Relaxed structures from a DFT study of one NH3 molecule in amorphous SiO2 of ordinary density, built by bond switching

They can include metastable forms, forms that only their symmetry keeps from distorting, and reference structures, such as a clean host or a free molecule. Many lattices were held, and may come from another functional. Learned potentials proposed many of the starting structures, and made any amorphous part.

A cell of the film with one added NH3 (3 H, 1 N, 72 O and 36 Si atoms), relaxed in r2SCAN+rVV10:
112
Lattice="12.2998 -0.1893 0.2126 -0.1886 11.4573 0.0332 0.2144 0.0324 11.7593" pbc="T T T"
Si 1.866 5.108 0.337
O 5.393 11.37 0.355
O 2.576 6.55 0.517
O 8.167 -0.095 0.552
O 6.706 9.052 0.611
Si 9.762 -0.069 0.768
O 2.839 4.049 1.146
O 0.405 5.07 1.075
Si 6.135 7.611 1.086
O 10.064 9.881 1.06
Si 6.626 10.623 1.055
Si 10.545 8.353 1.17
Si 1.154 9.229 1.546
O 4.639 7.793 1.667
Si 3.191 7.136 1.896
O 11.998 8.35 1.871
O 10.108 0.804 2.055
O 9.565 7.53 2.143
O 1.228 10.747 2.116
O 7.008 7.055 2.331
O 2.206 8.316 2.377
Si -0.003 4.49 2.545
O 11.389 2.988 2.625
O 6.366 10.712 2.64
Si 2.906 4.301 2.766
O 3.334 5.881 2.951
Si 10.929 1.551 3.205
Si 8.314 7.568 3.152
O 1.385 4.083 3.284
Si 1.236 -0.007 3.542
O 3.791 3.283 3.648
O 12.174 0.672 3.726
O 11.598 5.419 3.695
O 8.074 9.061 3.736
O 2.443 1.006 3.912
H 5.262 7.182 4.066
Si 6.966 10.216 4.057
O 9.907 1.782 4.415
O 8.523 6.559 4.386
O 0.617 7.582 4.637
O 0.97 10.226 4.62
O 7.916 0.013 4.687
Si 3.202 2.187 4.726
O 5.779 9.628 4.956
Si 12.045 6.075 5.12
N 5.17 7.232 5.082
O 2.998 8.468 5.11
Si 8.617 1.339 5.253
O 7.598 2.619 5.299
Si 1.428 8.828 5.29
H 4.584 6.445 5.368
H 6.099 7.063 5.474
O 4.453 1.571 5.555
O 2.175 2.963 5.724
Si 4.445 8.993 5.733
O 0.594 5.175 5.758
Si 9.11 6.316 5.875
O 10.706 6.52 5.921
O 3.806 10.498 6.153
O 8.811 4.779 6.269
Si 7.59 3.743 6.467
Si 1.109 3.864 6.54
O 6.234 4.608 6.6
Si 4.604 0.394 6.683
O 9.141 1.071 6.764
O 0.952 8.936 6.833
O 8.339 7.348 6.864
O 6.161 0.184 7.178
O 12.123 2.755 7.179
O 4.693 8.454 7.289
O 4.278 5.876 7.559
O 7.711 2.973 7.891
O 1.809 4.35 7.926
Si 5.326 4.717 7.947
O 3.734 0.874 7.973
O 7.664 9.656 7.961
Si 8.729 1.751 8.182
O 4.621 3.314 8.191
Si 4.012 7.334 8.228
Si 8.256 8.175 8.26
Si 1.255 8.509 8.347
O 2.427 7.417 8.372
Si 6.796 10.94 8.439
Si 11.603 2.267 8.638
O 11.961 0.708 8.869
O 10.02 2.426 8.86
O 9.708 8.125 8.939
O 8.014 0.587 9.039
Si 4.006 2.084 9.01
O 1.757 9.811 9.155
O 6.095 5.167 9.316
O 7.296 7.464 9.321
O 12.261 7.64 9.257
Si 1.615 3.781 9.428
O 5.756 10.557 9.623
O 2.607 2.525 9.679
O 4.706 7.364 9.697
O 12.371 3.126 9.787
Si 10.955 8.317 9.925
Si 6.123 6.637 10.017
O 11.203 9.894 10.007
O 5.074 1.579 10.12
Si 11.858 -0.069 10.279
O 1.959 4.895 10.527
Si 5.121 0.039 10.634
Si 1.95 10.432 10.624
O 1.001 0.114 10.806
O 3.416 11.016 10.795
O 10.739 0.593 11.246
O 10.736 7.743 11.432
O 6.361 6.594 11.614
O 1.744 9.281 11.737

A cell of the film with one added NH3 (3 H, 1 N, 72 O and 36 Si atoms), relaxed in r2SCAN+rVV10:
112
Lattice="12.2998 -0.1893 0.2126 -0.1886 11.4573 0.0332 0.2144 0.0324 11.7593" pbc="T T T"
O 5.619 -0.082 0.323
Si 1.687 5.143 0.376
O 2.424 6.574 0.534
O 6.734 9.056 0.61
O 8.185 -0.05 0.723
Si 9.798 -0.104 0.7
Si 6.145 7.602 1.048
O 2.685 4.071 1.133
O 10.035 9.862 1.127
Si 6.632 10.614 1.092
O 0.246 5.085 1.157
Si 10.547 8.343 1.193
O 4.614 7.772 1.524
Si 1.177 9.261 1.572
O 10.442 0.909 1.754
Si 3.174 7.15 1.865
O 12.025 8.367 1.86
O 9.589 7.542 2.216
O 1.233 10.776 2.16
O 7.018 7.031 2.282
O 2.232 8.347 2.406
Si 2.851 4.341 2.745
O 6.264 10.651 2.66
O 11.286 3.05 2.874
Si 12.218 4.348 2.872
O 3.338 5.894 2.902
Si 10.931 1.502 3.152
Si 8.287 7.54 3.158
O 1.347 4.168 3.338
Si 1.237 0.011 3.585
O 3.747 3.287 3.569
O 12.186 0.704 3.772
O 11.545 5.486 3.796
O 7.992 9.02 3.766
O 2.45 1.008 3.989
Si 6.824 10.103 4.068
O 9.713 1.388 4.179
O 8.521 6.538 4.393
O 0.951 10.231 4.649
Si 3.199 2.254 4.712
O 0.632 7.57 4.742
O 7.629 -0.099 4.83
O 5.601 9.391 4.86
O 3.007 8.542 5.139
Si 8.516 1.19 5.208
O 7.646 2.574 5.24
Si 12.009 6.098 5.226
Si 1.412 8.849 5.341
O 4.476 1.719 5.568
O 2.204 3.05 5.715
Si 4.297 9.259 5.801
O 0.501 5.162 5.871
Si 9.076 6.321 5.886
O 10.673 6.569 6.018
O 3.742 10.719 6.197
O 8.852 4.758 6.256
Si 7.641 3.697 6.408
O 6.276 4.535 6.521
Si 1.104 3.846 6.579
Si 4.588 0.603 6.741
O 9.148 0.993 6.691
O 8.314 7.32 6.908
O 1.006 9.006 6.891
O 6.12 0.281 7.206
O 12.19 2.624 7.164
O 4.713 8.481 7.157
O 4.37 5.903 7.48
O 7.778 2.927 7.833
Si 5.432 4.773 7.879
O 7.534 9.665 7.857
O 3.717 1.056 8.027
O 1.776 4.308 7.989
Si 8.77 1.683 8.117
Si 4.089 7.347 8.132
Si 8.303 8.281 8.219
O 4.71 3.417 8.286
O 2.513 7.417 8.312
Si 1.325 8.498 8.384
Si 6.754 10.963 8.426
Si 11.653 2.06 8.59
H 10.525 5.808 8.633
O 11.918 0.476 8.755
O 10.078 2.328 8.787
O 9.786 8.468 8.781
O 8.033 0.554 9.004
O 0.073 7.708 9.013
Si 4.079 2.209 9.111
O 6.289 5.288 9.176
O 1.896 9.767 9.199
O 7.507 7.563 9.424
Si 1.579 3.745 9.493
N 10.38 6.094 9.604
O 4.852 7.447 9.565
O 5.718 10.586 9.612
O 12.408 2.882 9.778
H 9.405 5.909 9.848
O 2.728 2.669 9.852
Si 10.947 8.029 9.877
Si 6.251 6.72 9.95
O 11.456 9.606 10.117
O 5.17 1.629 10.153
H 10.958 5.486 10.189
Si 11.658 11.165 10.224
O 1.666 4.926 10.575
Si 1.971 10.476 10.64
O 0.979 0.128 10.734
Si 5.134 0.083 10.654
O 3.405 11.154 10.816
O 10.609 0.354 11.021
O 10.688 7.686 11.49
O 6.406 6.604 11.553
O 1.822 9.352 11.784

A cell of the film with one added NH3 (3 H, 1 N, 72 O and 36 Si atoms), relaxed in r2SCAN+rVV10:
112
Lattice="12.2998 -0.1893 0.2126 -0.1886 11.4573 0.0332 0.2144 0.0324 11.7593" pbc="T T T"
Si 1.786 5.154 0.277
O 5.63 -0.043 0.354
O 2.431 6.625 0.503
O 6.761 9.098 0.609
Si 9.807 -0.087 0.802
O 8.193 -0.005 0.761
O 2.831 4.095 0.952
O 0.339 4.988 1.014
Si 6.097 7.678 1.044
O 9.994 9.823 1.012
H 5.336 4.813 1.071
Si 10.486 8.3 1.147
Si 6.643 10.648 1.119
O 4.562 7.911 1.455
Si 1.067 9.245 1.563
H 5.402 3.305 1.72
Si 3.153 7.208 1.839
N 5.155 4.275 1.921
O 11.931 8.31 1.874
O 10.385 0.731 2.033
O 9.469 7.501 2.106
O 1.073 10.761 2.151
O 6.899 7.072 2.318
O 2.18 8.388 2.373
Si 0.158 4.446 2.545
Si 3.223 4.331 2.571
H 5.796 4.608 2.644
O 6.269 10.66 2.688
O 11.543 2.928 2.804
O 3.406 5.972 2.855
O 1.623 4.165 3.14
Si 8.23 7.538 3.135
Si 11.003 1.498 3.29
O 3.81 3.22 3.647
O 11.701 5.39 3.645
Si 1.041 11.417 3.643
O 8.018 9.03 3.749
O 2.481 0.939 3.915
O 12.172 0.627 3.979
Si 6.877 10.134 4.09
O 9.79 1.66 4.329
O 8.465 6.515 4.35
O 1.041 10.164 4.649
Si 3.161 2.189 4.707
O 0.687 7.525 4.657
O 7.756 -0.055 4.775
O 5.677 9.432 4.932
Si 12.062 6.039 5.08
O 3.083 8.465 5.12
Si 8.543 1.275 5.248
O 7.571 2.594 5.285
Si 1.479 8.764 5.303
O 4.406 1.636 5.62
O 2.08 2.903 5.678
O 0.546 5.136 5.762
Si 9.096 6.31 5.827
O 10.694 6.517 5.812
Si 4.343 9.199 5.825
O 8.808 4.772 6.245
O 3.731 10.623 6.259
Si 7.589 3.733 6.446
Si 1.065 3.822 6.519
O 6.232 4.585 6.582
Si 4.567 0.522 6.782
O 9.11 1.04 6.752
O 8.396 7.368 6.842
O 1.036 8.897 6.852
O 6.119 0.201 7.217
O 12.073 2.727 7.167
O 4.739 8.385 7.17
O 4.276 5.841 7.584
O 7.71 2.961 7.869
O 1.797 4.294 7.893
Si 5.361 4.719 7.942
O 7.62 9.65 7.966
O 3.709 0.943 8.087
Si 8.719 1.737 8.17
Si 4.066 7.315 8.191
Si 8.317 8.199 8.23
O 4.681 3.317 8.261
O 2.5 7.451 8.422
Si 1.306 8.514 8.384
Si 6.775 10.942 8.465
Si 11.581 2.244 8.631
O 11.92 0.678 8.853
O 10 2.409 8.859
O 9.79 8.239 8.867
O 8.002 0.585 9.047
Si 4.005 2.155 9.12
O 1.79 9.837 9.174
O 6.163 5.194 9.291
O 7.453 7.447 9.349
O 12.309 7.63 9.273
Si 1.58 3.827 9.424
O 4.836 7.437 9.616
O 5.73 10.583 9.652
O 2.628 2.641 9.784
O 12.359 3.096 9.774
Si 10.996 8.313 9.924
Si 6.215 6.666 9.979
O 11.313 9.868 10.086
O 5.057 1.609 10.225
Si 11.866 -0.059 10.287
O 1.84 5.027 10.448
Si 1.936 10.474 10.647
Si 5.114 0.054 10.691
O 1.028 0.206 10.776
O 3.421 11.005 10.882
O 10.696 0.557 11.222
O 10.7 7.694 11.402
O 6.388 6.622 11.591
O 1.637 9.34 11.75

A cell of the film with one added NH3 (3 H, 1 N, 72 O and 36 Si atoms), relaxed in r2SCAN+rVV10:
112
Lattice="12.2998 -0.1893 0.2126 -0.1886 11.4573 0.0332 0.2144 0.0324 11.7593" pbc="T T T"
O 1.544 9.326 0.065
O 5.625 -0.073 0.342
Si 1.709 5.135 0.385
O 2.366 6.597 0.592
O 6.749 9.07 0.61
Si 9.821 -0.08 0.715
O 8.21 -0.062 0.762
Si 6.179 7.586 0.969
O 2.743 4.095 1.144
O 0.258 4.991 1.13
O 10.121 9.882 1.06
Si 6.639 10.615 1.107
Si 10.623 8.367 1.25
O 4.645 7.715 1.458
Si 1.216 9.283 1.641
O 10.466 0.902 1.793
Si 3.201 7.153 1.875
O 12.056 8.41 2.004
O 7.046 6.996 2.204
O 9.603 7.575 2.203
O 1.287 10.798 2.223
O 2.319 8.392 2.431
O 6.277 10.641 2.682
Si 2.881 4.354 2.76
O 11.273 3.044 2.948
Si 12.239 4.316 2.863
O 3.347 5.913 2.935
Si 8.282 7.492 3.122
Si 10.933 1.491 3.2
O 1.37 4.14 3.326
Si 1.264 0.041 3.641
O 3.779 3.312 3.6
O 11.592 5.506 3.738
O 12.199 0.707 3.815
O 7.968 8.952 3.78
O 2.47 1.041 4.036
Si 6.808 10.046 4.083
O 9.714 1.319 4.218
O 8.524 6.465 4.327
O 0.568 7.643 4.714
O 0.954 10.279 4.73
Si 3.226 2.288 4.75
O 5.569 9.348 4.863
O 7.482 11.252 4.914
Si 8.503 1.13 5.236
O 7.594 2.48 5.22
Si 12.008 6.117 5.178
O 2.963 8.54 5.213
Si 1.376 8.865 5.382
O 4.497 1.736 5.603
O 2.222 3.085 5.742
O 0.564 5.232 5.822
Si 9.047 6.233 5.84
Si 4.281 9.248 5.837
O 10.646 6.535 5.951
O 8.836 4.658 6.142
H 9.447 9.59 6.112
O 3.76 10.728 6.202
Si 7.596 3.645 6.353
O 6.235 4.488 6.452
Si 1.121 3.919 6.571
O 9.14 0.973 6.728
Si 4.61 0.605 6.764
H 10.652 8.648 6.751
O 8.276 7.206 6.864
O 0.887 8.961 6.928
N 9.866 9.259 6.983
O 12.166 2.74 7.147
O 6.137 0.278 7.231
O 4.679 8.479 7.199
O 4.356 5.884 7.414
H 10.243 10.085 7.456
O 7.722 2.915 7.797
Si 5.435 4.769 7.835
O 7.627 9.736 7.887
O 3.725 1.048 8.043
O 1.781 4.374 7.984
Si 8.739 1.714 8.136
Si 4.055 7.298 8.123
Si 8.454 8.288 8.105
O 4.709 3.426 8.304
O 2.464 7.358 8.252
Si 1.291 8.432 8.403
Si 6.78 10.965 8.461
Si 11.622 2.198 8.575
O 11.911 0.607 8.731
O 10.042 2.4 8.774
O 8.023 0.6 9.055
Si 4.062 2.221 9.117
O 6.324 5.315 9.085
O 0.04 7.697 9.113
O 9.719 7.846 9.094
O 7.324 7.735 9.188
O 1.861 9.696 9.228
Si 1.579 3.799 9.482
O 4.754 7.344 9.582
O 5.719 10.602 9.635
O 2.682 2.664 9.813
O 12.39 2.977 9.774
Si 6.269 6.766 9.837
O 11.233 9.765 9.835
Si 11.004 8.17 9.972
O 5.115 1.635 10.196
Si 11.626 11.276 10.178
O 1.75 4.956 10.574
O 0.942 0.069 10.702
Si 5.124 0.084 10.675
Si 1.962 10.44 10.651
O 3.396 11.109 10.832
O 10.617 0.434 11.041
O 6.489 6.651 11.442
O 10.902 7.729 11.531

A cell of the film with one added NH3 (3 H, 1 N, 72 O and 36 Si atoms), relaxed in r2SCAN+rVV10:
112
Lattice="12.2998 -0.1893 0.2126 -0.1886 11.4573 0.0332 0.2144 0.0324 11.7593" pbc="T T T"
O 5.354 11.365 0.34
N 0.821 2.488 0.445
Si 1.742 5.129 0.421
O 8.129 -0.063 0.632
H 12.126 2.099 0.553
O 2.431 6.603 0.601
O 6.667 9.055 0.614
Si 9.741 -0.048 0.671
Si 6.068 7.601 1.049
O 10.034 9.911 0.994
Si 10.536 8.394 1.144
Si 6.575 10.62 1.066
O 2.827 4.178 1.23
O 0.296 5.182 1.2
H 1.076 2.262 1.405
O 4.587 7.797 1.649
Si 1.144 9.319 1.569
O 10.291 0.922 1.812
Si 3.121 7.197 1.942
O 11.979 8.45 1.868
O 9.546 7.585 2.116
O 1.216 10.853 2.118
O 7.011 6.989 2.214
O 2.194 8.435 2.423
O 6.243 10.703 2.643
O 11.231 3.092 2.82
Si 2.843 4.419 2.843
Si 12.21 4.368 2.861
O 3.213 5.997 3.057
Si 8.261 7.54 3.091
Si 10.867 1.559 3.163
O 1.317 4.109 3.336
Si 1.218 0.09 3.55
O 12.154 0.763 3.72
O 3.751 3.392 3.694
O 7.938 9.019 3.688
O 11.527 5.483 3.802
O 2.416 1.103 3.962
Si 6.793 10.109 4.041
O 9.704 1.464 4.248
O 8.539 6.568 4.336
O 0.938 10.313 4.614
O 0.527 7.67 4.657
Si 3.168 2.306 4.766
O 5.571 9.386 4.837
O 7.453 11.34 4.847
O 2.935 8.556 5.12
Si 8.471 1.204 5.225
O 7.557 2.558 5.236
Si 11.983 6.154 5.203
Si 1.344 8.906 5.287
O 4.436 1.71 5.597
O 2.159 3.067 5.783
O 0.595 5.305 5.839
Si 4.255 9.232 5.772
Si 9.043 6.324 5.85
O 10.636 6.571 6.004
O 8.777 4.761 6.176
O 3.725 10.696 6.175
Si 7.565 3.714 6.377
O 6.203 4.555 6.497
Si 1.094 3.972 6.595
Si 4.576 0.566 6.74
O 9.089 1.025 6.718
O 0.873 9.053 6.83
O 8.244 7.327 6.851
O 4.631 8.417 7.122
O 6.115 0.233 7.191
O 12.093 2.85 7.158
O 4.242 5.842 7.406
O 7.694 2.965 7.814
Si 5.321 4.738 7.84
O 7.651 9.697 7.914
O 3.691 0.968 8.031
O 1.762 4.403 8.01
Si 8.708 1.75 8.127
Si 3.931 7.279 8.054
O 2.34 7.352 8.125
O 4.632 3.35 8.201
Si 8.187 8.185 8.225
Si 1.202 8.464 8.288
Si 6.778 10.965 8.43
Si 11.581 2.288 8.588
O 11.93 0.713 8.737
O 9.996 2.432 8.796
O 9.628 8.038 8.929
O 7.994 0.611 9.024
Si 3.999 2.175 9.071
O 6.094 5.253 9.185
O 12.215 7.576 9.191
O 1.818 9.668 9.163
O 7.172 7.603 9.309
Si 1.556 3.835 9.514
O 4.578 7.362 9.543
O 5.721 10.585 9.602
O 2.623 2.634 9.76
O 12.335 3.083 9.788
O 11.168 9.849 9.795
Si 6.015 6.699 9.929
Si 10.912 8.269 9.858
Si 11.79 -0.12 10.111
O 5.078 1.625 10.148
Si 5.091 0.07 10.619
O 1.824 4.987 10.592
Si 1.938 10.405 10.579
O 0.93 0.043 10.651
O 3.362 11.097 10.736
O 10.635 0.517 11.055
O 10.759 7.782 11.403
O 6.216 6.64 11.528
H 1.521 1.832 11.634
O 1.763 9.344 11.769

A cell of the film with one added NH3 (3 H, 1 N, 72 O and 36 Si atoms), relaxed in r2SCAN+rVV10:
112
Lattice="12.2998 -0.1893 0.2126 -0.1886 11.4573 0.0332 0.2144 0.0324 11.7593" pbc="T T T"
Si 1.857 5.069 0.259
O 5.515 11.282 0.282
O 2.55 6.521 0.455
O 6.873 8.993 0.556
O 8.265 -0.116 0.679
Si 9.875 -0.117 0.753
H 10.263 3.798 0.926
O 0.37 4.971 0.909
Si 6.222 7.562 0.989
O 10.175 9.83 1.034
Si 6.713 10.543 1.044
O 2.83 4.021 1.07
Si 10.597 8.284 1.095
O 4.689 7.815 1.403
H 10.08 5.346 1.479
Si 1.197 9.127 1.488
N 10.304 4.389 1.757
Si 3.294 7.104 1.778
O 12.054 8.199 1.79
O 10.367 0.81 1.946
O 9.578 7.465 2.041
O 1.207 10.641 2.078
O 7.034 6.991 2.269
O 2.302 8.272 2.311
H 9.574 4.088 2.405
Si 12.138 4.304 2.63
O 6.337 10.57 2.617
Si 2.888 4.371 2.682
O 3.573 5.865 2.799
O 11.824 2.721 2.925
Si 8.338 7.497 3.087
O 1.367 4.478 3.167
Si 11.08 1.359 3.276
O 3.686 3.256 3.543
Si 1.098 11.282 3.572
O 11.497 5.38 3.705
O 8.118 8.988 3.69
O 2.436 0.925 3.836
O 12.124 0.303 3.896
Si 6.949 10.066 4.027
O 9.87 1.583 4.308
O 8.62 6.482 4.294
Si 3.153 2.157 4.618
O 0.758 7.427 4.578
O 1.2 10.049 4.588
O 7.622 11.346 4.744
O 5.773 9.332 4.883
Si 12.071 5.996 5.083
O 3.186 8.332 5.094
Si 8.603 1.207 5.209
O 7.653 2.539 5.233
Si 1.58 8.638 5.244
O 4.43 1.604 5.481
O 2.091 2.874 5.608
O 0.553 5.105 5.779
Si 9.173 6.283 5.803
Si 4.429 9.123 5.773
O 10.763 6.537 5.896
O 3.815 10.576 6.11
O 8.874 4.735 6.18
Si 7.659 3.69 6.382
Si 1.092 3.779 6.487
O 6.287 4.515 6.511
Si 4.628 0.483 6.644
O 9.162 0.97 6.715
O 8.399 7.32 6.782
O 1.113 8.773 6.786
O 6.178 0.172 7.104
O 12.109 2.675 7.14
O 4.788 8.379 7.171
O 4.356 5.817 7.518
O 7.793 2.928 7.812
O 3.774 0.903 7.949
O 1.854 4.219 7.857
Si 5.428 4.677 7.875
O 7.693 9.628 7.865
Si 8.77 1.684 8.125
O 4.721 3.292 8.219
Si 4.132 7.271 8.17
Si 8.355 8.167 8.16
Si 1.361 8.435 8.332
O 2.564 7.386 8.421
Si 6.817 10.9 8.362
Si 11.637 2.188 8.606
O 12.015 0.631 8.817
O 10.054 2.325 8.843
O 9.836 8.169 8.79
O 8.018 0.544 8.988
Si 4.072 2.078 9.027
O 0.054 7.76 9.013
O 1.815 9.785 9.098
O 6.265 5.154 9.198
O 7.484 7.45 9.29
Si 1.658 3.726 9.384
O 5.765 10.499 9.527
O 4.892 7.355 9.602
O 2.674 2.502 9.698
O 12.415 3.048 9.749
Si 6.293 6.604 9.93
Si 11.034 8.265 9.851
O 11.33 9.822 10.006
O 5.132 1.516 10.113
Si 11.93 -0.123 10.239
O 1.987 4.886 10.433
Si 5.181 -0.034 10.594
Si 2.002 10.39 10.581
O 1.076 0.099 10.758
O 3.479 10.942 10.786
O 10.763 0.514 11.166
O 10.741 7.678 11.349
O 6.523 6.532 11.527
O 1.756 9.229 11.671

A cell of the film with one added NH3 (3 H, 1 N, 72 O and 36 Si atoms), relaxed in r2SCAN+rVV10:
112
Lattice="11.4736 -0.0579 0.1384 -0.0578 11.8644 0.1829 0.1383 0.1832 11.6445" pbc="T T T"
O 4.317 7.242 0.332
O 6.021 10.353 0.253
O 9.317 9.729 0.467
O 6.515 2.921 0.634
Si 4.924 3.135 0.732
O 9.543 4.391 0.715
Si 0.622 1.067 0.963
O 11.333 2.423 0.995
O 8.786 1.877 1.103
O 11.001 11.646 1.075
O 4.727 4.575 1.446
Si 9.916 3.006 1.463
O 2.123 8.222 1.543
O 4.253 1.94 1.607
Si 10.208 10.366 1.64
Si 3.69 7.852 1.674
Si 5.751 10.156 1.826
O 4.47 9.215 2.064
O 11.225 9.226 2.155
O 1.295 0.886 2.408
O 5.578 11.626 2.486
O 6.991 9.423 2.559
Si 1.174 8.908 2.665
Si 4.737 0.993 2.829
Si 4.817 5.402 2.843
O 3.831 6.675 2.79
O 9.201 10.81 2.855
O 10.073 3.303 3.035
O 6.297 6.011 3.21
O 1.907 10.25 3.167
Si 8.135 9.815 3.607
O 3.5 0.417 3.67
O 8.864 5.516 3.662
Si 1.926 11.775 3.687
O 5.653 1.91 3.802
O 1.013 7.855 3.873
H 9.056 0.773 3.951
O 4.435 4.334 4.021
Si 10.101 4.548 4.062
O 11.488 5.373 4.121
O 8.96 8.516 4.117
H 7.468 1.099 4.338
H 8.558 2.306 4.316
Si 7.384 5.498 4.301
N 8.443 1.32 4.559
O 6.945 3.961 4.645
Si 5.47 3.269 4.686
Si 0.432 6.735 4.862
O 7.502 10.503 4.943
O 1.186 11.857 5.101
O 10.911 9.827 5.32
O 9.817 3.841 5.466
Si 9.826 8.635 5.499
O 7.445 6.287 5.724
O 10.295 0.419 5.848
O 10.565 7.231 5.757
O 1.479 6.383 6.022
Si 11.395 11.207 6.056
O 4.973 2.854 6.153
Si 8.826 1.092 6.411
O 7.356 1.969 6.632
Si 7.686 10.209 6.56
O 8.797 9.029 6.691
O 5.278 0.363 6.865
Si 5.854 1.859 7.11
Si 9.794 3.694 7.07
Si 7.464 5.768 7.27
O 3.687 6.364 7.345
O 6.292 9.811 7.273
O 8.19 11.564 7.252
O 9.602 2.147 7.423
O 0.417 10.839 7.391
Si 2.102 6.676 7.477
O 11.24 4.133 7.624
O 8.623 4.69 7.59
O 6.016 5.116 7.573
O 3.764 10.226 7.79
O 1.992 8.231 7.909
Si 5.231 10.875 7.918
Si 4.605 5.432 8.278
O 7.67 7.015 8.265
O 3.786 4.078 8.536
O 1.415 5.777 8.648
O 5.629 2.254 8.676
Si 2.86 9.307 8.757
Si 0.376 4.565 8.928
Si 0.49 11.026 8.98
O 0.621 0.74 9.134
O 3.11 1.668 9.211
Si 4.266 2.783 9.361
O 1.807 10.252 9.543
O 5.621 11.25 9.455
O 1.068 3.293 9.658
O 4.845 6.128 9.718
Si 1.623 1.778 9.841
Si 7.853 7.276 9.847
O 3.905 8.598 9.765
O 10.673 10.329 9.815
O 10.596 5.009 9.966
O 8.065 10.615 10.02
O 9.117 8.237 10.105
O 8.554 3.259 10.437
O 6.495 7.981 10.405
Si 4.925 7.558 10.452
Si 9.348 9.779 10.505
O 8.154 5.872 10.602
Si 6.748 11.317 10.61
Si 9.247 4.705 10.792
O 7.24 0.948 10.894
O 4.442 3.23 10.9
O 1.81 1.323 11.392
Si 7.832 2.291 11.541

A cell of the film with one added NH3 (3 H, 1 N, 72 O and 36 Si atoms), relaxed in r2SCAN+rVV10:
112
Lattice="11.4736 -0.0579 0.1384 -0.0578 11.8644 0.1829 0.1383 0.1832 11.6445" pbc="T T T"
H 0.818 4.478 0.084
O 4.199 7.256 0.255
O 6.039 10.273 0.297
O 9.321 9.718 0.508
Si 4.925 3.124 0.717
O 6.497 2.806 0.779
O 9.473 4.35 0.769
Si 0.6 1.09 0.906
O 11.324 2.466 0.957
O 10.967 11.684 1.006
O 8.807 1.807 1.112
O 4.76 4.605 1.366
Si 9.886 2.964 1.512
O 4.102 2.034 1.597
O 2.125 8.289 1.558
Si 3.674 7.837 1.655
Si 10.2 10.422 1.656
Si 5.702 10.183 1.869
O 4.509 9.136 2.094
O 11.259 9.318 2.173
O 1.254 0.893 2.353
O 5.315 11.659 2.361
O 3.828 6.631 2.735
Si 1.19 8.978 2.696
Si 4.618 1.062 2.796
Si 4.853 5.386 2.798
O 6.933 9.646 2.751
O 9.228 10.878 2.879
O 10.088 3.229 3.078
O 6.33 5.992 3.195
O 1.913 10.302 3.274
O 3.403 0.564 3.731
O 5.657 1.906 3.691
Si 8.156 9.983 3.722
Si 1.855 11.862 3.702
O 8.904 5.449 3.764
O 1.015 7.868 3.843
O 4.473 4.304 3.961
Si 10.125 4.444 4.137
O 11.47 5.356 4.068
O 8.889 8.592 4.166
Si 7.398 5.477 4.317
Si 5.526 3.232 4.599
O 6.975 3.943 4.641
Si 0.43 6.717 4.793
O 1.06 0.174 4.871
O 7.664 10.669 5.126
O 10.824 9.947 5.244
Si 9.832 8.673 5.493
O 10.017 0.582 5.64
O 10.012 3.754 5.579
O 7.42 6.278 5.739
O 10.609 7.287 5.712
O 1.502 6.298 5.902
Si 11.187 11.372 5.942
O 5.086 2.788 6.082
O 7.495 1.822 6.413
Si 7.82 10.246 6.714
O 5.422 0.297 6.837
Si 8.914 1.079 6.75
O 8.903 9.039 6.776
Si 5.977 1.798 7.002
Si 9.93 3.721 7.197
O 3.715 6.268 7.234
Si 7.492 5.741 7.278
Si 2.136 6.641 7.336
O 0.083 11.068 7.326
O 6.42 9.802 7.383
O 8.64 4.646 7.56
O 6.055 5.085 7.621
O 2.077 8.238 7.621
O 8.373 11.523 7.567
O 9.666 2.173 7.67
O 3.838 10.228 7.712
O 11.307 4.207 7.82
Si 5.299 10.847 7.944
Si 4.6 5.375 8.233
O 7.721 6.979 8.282
O 3.834 3.987 8.483
O 5.751 2.213 8.568
O 1.446 5.884 8.579
Si 2.857 9.284 8.572
Si 0.394 11.035 8.902
O 0.663 0.702 9.156
O 3.209 1.586 9.214
Si 0.476 4.68 9.182
Si 4.376 2.705 9.294
O 1.729 10.195 9.275
O 5.6 11.228 9.5
O 1.154 3.231 9.589
O 4.716 6.093 9.684
O 3.822 8.564 9.656
Si 1.698 1.742 9.808
O 10.648 10.288 9.821
Si 7.81 7.242 9.871
O 10.47 4.98 9.989
O 8.045 10.573 10.073
O 9.069 8.198 10.189
O 6.412 7.945 10.339
Si 4.839 7.541 10.381
O 8.441 3.237 10.495
Si 9.333 9.746 10.551
O 8.055 5.848 10.665
Si 6.729 11.269 10.661
O 4.588 3.19 10.826
Si 9.154 4.674 10.844
O 7.202 0.904 10.939
H 2.271 5.293 10.947
N 1.249 5.3 10.985
H 0.958 6.245 11.241
O 1.838 1.336 11.381
Si 7.803 2.232 11.613
